Relaxed point defects in Y3Co2B2N3 (I4/mmm)

Each is one defect in a periodic cell, named by the atoms that it adds and removes. Nearby atoms may have rearranged, and its site needn't be the most stable one. Unless it was free, the lattice is the bulk crystal's, which may come from another functional.

One Co vacancy (B18Co17N27Y27), relaxed in r2SCAN:
89
Lattice="10.3764 0 0 -5.1882 -5.1882 9.9446 0 -20.7527 19.8892" pbc="T T T"
Y 3.459 0 0
Y 6.917 0 0
Y 1.74 -1.742 2.469
Y 5.188 -1.722 2.495
Y 8.636 -1.742 2.469
B 0 -3.459 3.842
B 3.449 -3.459 3.866
B 6.927 -3.459 3.866
Co 0 -5.174 4.971
Co 1.727 -3.459 4.968
Co 5.188 -3.459 4.972
Co 8.649 -3.459 4.968
B 1.709 -5.198 6.082
B 5.188 -5.198 6.079
B 8.667 -5.198 6.082
Y 0 -6.903 7.472
Y 3.471 -6.907 7.475
Y 6.905 -6.907 7.475
N -1.727 -5.192 7.597
N 1.727 -5.192 7.597
N 5.188 -5.186 7.597
Y 5.188 -8.647 9.945
N -3.458 -6.916 9.945
N 0 -6.919 9.93
N 3.458 -6.916 9.945
Y -1.723 -8.647 9.952
Y 1.723 -8.647 9.952
N 1.733 -12.108 12.293
N 5.188 -12.139 12.314
N 8.643 -12.108 12.293
N -1.728 -8.647 12.292
N 1.728 -8.647 12.292
N 5.188 -8.647 12.275
Y 0 -10.383 12.439
Y 3.448 -10.364 12.414
Y 6.928 -10.364 12.414
B -1.739 -12.126 13.807
B 1.739 -12.126 13.807
B 5.188 -11.974 13.773
Co 0 -15.562 14.921
Co 3.516 -15.507 14.917
Co 6.86 -15.507 14.917
Co -1.715 -13.835 14.918
Co 1.715 -13.835 14.918
Co 3.516 -12.163 14.917
Co 6.86 -12.163 14.917
Co 0 -12.108 14.921
Co -1.747 -10.394 14.917
Co 1.747 -10.394 14.917
B 0 -13.835 16.047
B 3.327 -13.835 16.06
B 7.049 -13.835 16.06
Y -1.717 -15.575 17.42
Y 1.717 -15.575 17.42
Y 5.188 -15.579 17.416
N 0 -17.296 17.542
N 3.461 -17.29 17.541
N 6.915 -17.29 17.541
N -3.492 -13.835 17.52
N 3.492 -13.835 17.52
N 0 -13.835 17.558
N -1.728 -19.023 19.903
N 1.728 -19.023 19.903
N 5.188 -19.023 19.889
Y -3.459 -17.294 19.889
Y 0 -17.301 19.881
Y 3.459 -17.294 19.889
N -1.731 -15.566 19.889
N 1.731 -15.566 19.889
N 5.188 -15.563 19.875
N 3.455 -20.751 22.237
N 6.921 -20.751 22.237
N 0 -20.72 22.259
Y -1.744 -19.023 22.362
Y 1.744 -19.023 22.362
Y 5.188 -19.023 22.358
B 0 -20.885 23.718
B -3.449 -20.733 23.752
B 3.449 -20.733 23.752
Co -3.441 -22.464 24.861
Co 0 -22.496 24.86
Co 3.441 -22.464 24.861
B -1.709 -22.473 25.971
B 1.709 -22.473 25.971
B 5.188 -22.472 25.968
Y -3.452 -24.212 27.339
Y 3.452 -24.212 27.339
Y 0 -24.212 27.365
Y 5.188 -25.934 29.826

One B vacancy (B17Co18N27Y27, net moment 4.2 μB), relaxed in r2SCAN:
89
Lattice="10.3764 0 0 -5.1882 -5.1882 9.9446 0 -20.7527 19.8892" pbc="T T T"
Y 1.684 -1.684 2.441
Y 8.693 -1.684 2.441
Y 5.188 -1.726 2.477
B 0 -3.459 3.845
B 3.44 -3.44 3.864
B 6.936 -3.44 3.864
Co -1.706 -3.437 4.975
Co 1.706 -3.437 4.975
Co 5.188 -3.445 4.969
B 1.712 -5.188 6.082
B 5.188 -5.188 6.054
B 8.664 -5.188 6.082
Y 0 -6.91 7.486
Y 3.46 -6.916 7.464
Y 6.916 -6.916 7.464
N -1.722 -5.188 7.596
N 1.722 -5.188 7.596
N 5.188 -5.188 7.564
N 3.462 -10.376 9.948
N 6.914 -10.376 9.948
Y 5.188 -8.647 9.939
N 0 -6.914 9.948
N 3.454 -6.923 9.924
N 6.923 -6.923 9.924
Y -1.73 -5.188 9.939
Y 1.73 -5.188 9.939
Y 5.188 -5.188 9.902
N 0 -10.376 9.964
Y -1.735 -8.641 9.968
Y 1.735 -8.641 9.968
N 1.736 -12.113 12.303
N 5.188 -12.113 12.284
N 8.64 -12.113 12.303
N -1.736 -8.64 12.303
N 1.736 -8.64 12.303
N 5.188 -8.64 12.284
Y 0 -10.376 12.438
Y 3.462 -10.376 12.421
Y 6.915 -10.376 12.421
B -1.748 -12.124 13.808
B 1.748 -12.124 13.808
B 5.188 -12.105 13.79
Co 3.541 -15.565 14.95
Co 6.836 -15.565 14.95
Co 1.752 -13.859 14.92
Co 5.188 -13.917 14.95
Co 8.625 -13.859 14.92
Co 0 -12.12 14.913
Co 3.482 -12.128 14.92
Co 6.894 -12.128 14.92
Co -1.743 -10.376 14.913
Co 1.743 -10.376 14.913
Co 5.188 -10.376 14.91
B 0 -13.852 16.026
B 3.431 -13.808 16.088
B 6.945 -13.808 16.088
Y -1.721 -15.565 17.431
Y 1.721 -15.565 17.431
N 0 -17.286 17.541
Y 5.188 -15.565 17.475
N 0 -13.843 17.541
N 3.457 -17.296 17.572
N 6.919 -17.296 17.572
N -3.457 -13.833 17.572
N 3.457 -13.833 17.572
N 1.735 -19.018 19.869
N 5.188 -19.027 19.893
N 8.642 -19.018 19.869
Y -3.453 -17.3 19.912
Y 0 -17.294 19.883
Y 3.453 -17.3 19.912
N 0 -20.753 22.125
N 3.452 -20.753 22.229
N 6.924 -20.753 22.229
Y -1.684 -19.069 22.331
Y 1.684 -19.069 22.331
Y 5.188 -19.026 22.366
B -3.459 -20.753 23.734
B 3.459 -20.753 23.734
Co -3.437 -22.459 24.865
Co 3.437 -22.459 24.865
Co 0 -22.4 24.894
Co 5.188 -20.753 24.855
B -1.757 -22.509 26.032
B 1.757 -22.509 26.032
B 5.188 -22.465 25.971
Y -3.46 -24.213 27.353
Y 0 -24.22 27.375
Y 3.46 -24.213 27.353

One N vacancy (B18Co18N26Y27), relaxed in r2SCAN:
89
Lattice="10.3764 0 0 -5.1882 -5.1882 9.9446 0 -20.7527 19.8892" pbc="T T T"
Y 1.767 -1.767 2.489
Y 8.61 -1.767 2.489
Y 5.188 -1.728 2.477
B 0 -3.464 3.859
B 3.461 -3.461 3.869
B 6.915 -3.461 3.869
Co 3.458 -5.188 4.974
Co 6.918 -5.188 4.974
Co 1.729 -3.461 4.972
Co 5.188 -3.458 4.974
Co 8.648 -3.461 4.972
B 1.728 -5.188 6.085
B 5.188 -5.188 6.076
B 8.649 -5.188 6.085
Y 3.452 -6.925 7.448
Y 6.925 -6.925 7.448
Y 0 -6.918 7.466
N -1.732 -5.188 7.599
N 1.732 -5.188 7.599
N 5.188 -5.188 7.599
Y 5.188 -5.188 9.831
Y 1.725 -8.651 9.938
Y 8.651 -8.651 9.938
Y 5.188 -8.64 9.948
N 0 -6.923 9.944
N -3.475 -6.901 9.973
N 3.475 -6.901 9.973
N 1.734 -12.111 12.293
N 5.188 -12.111 12.29
N 8.642 -12.111 12.293
N -1.734 -8.642 12.293
N 1.734 -8.642 12.293
N 5.188 -8.641 12.29
Y 0 -10.376 12.429
Y 3.461 -10.376 12.421
Y 6.916 -10.376 12.421
B -1.727 -12.104 13.813
B 1.727 -12.104 13.813
B 5.188 -12.101 13.804
Co -1.727 -13.836 14.917
Co 1.727 -13.836 14.917
Co 5.188 -13.838 14.89
Co -3.459 -12.103 14.917
Co 0 -12.107 14.919
Co 3.459 -12.103 14.917
Co 5.188 -10.376 14.915
B 0 -13.837 16.029
B 3.461 -13.837 16.017
B 6.916 -13.837 16.017
Y -1.729 -15.565 17.411
Y 1.729 -15.565 17.411
Y 5.188 -15.565 17.398
N 0 -17.297 17.544
N 3.46 -17.293 17.534
N 6.916 -17.293 17.534
N -3.46 -13.836 17.534
N 0 -13.832 17.544
N 3.46 -13.836 17.534
Y 3.452 -20.753 19.893
Y 6.924 -20.753 19.893
N -1.713 -19.04 19.918
N 1.713 -19.04 19.918
N 5.188 -19.018 19.889
Y 0 -17.301 19.893
Y 3.463 -17.29 19.883
Y 6.914 -17.29 19.883
N -1.735 -15.565 19.889
N 1.735 -15.565 19.889
N 5.188 -15.565 19.887
N 3.453 -20.753 22.234
N 6.923 -20.753 22.234
Y -1.767 -18.986 22.378
Y 1.767 -18.986 22.378
Y 5.188 -19.025 22.366
B -3.464 -20.753 23.748
B 3.464 -20.753 23.748
B 0 -20.753 23.821
Co 0 -22.48 24.834
Co -1.727 -20.753 24.834
Co 1.727 -20.753 24.834
Co 3.461 -22.482 24.862
Co 6.915 -22.482 24.862
Co 5.188 -20.753 24.859
B -1.727 -22.48 25.962
B 1.727 -22.48 25.962
B 5.188 -22.481 25.974
Y -3.452 -24.204 27.337
Y 3.452 -24.204 27.337
Y 0 -24.212 27.355
